Relaxed surfaces of Zr4C3O2 (R-3m)

Miller indices refer to the conventional cell with roughly a = 3.4 Å, c = 34.2 Å. A slab's termination, or an adsorbate's site, needn't be the most stable one. Unless it was free, the lattice is the bulk crystal's, which may come from another functional.

A (0001) slab (3 C, 2 O and 4 Zr atoms), relaxed in r2SCAN:
9
Lattice="3.369 0 0 -1.6845 2.9176 0 0 0 24.8876" pbc="T T F"
O 0 0 7.458
Zr 0 1.945 8.335
C 1.684 0.973 9.73
Zr 0 0 11.084
C 0 1.945 12.444
Zr 1.684 0.973 13.804
C 0 0 15.157
Zr 0 1.945 16.552
O 1.684 0.973 17.43
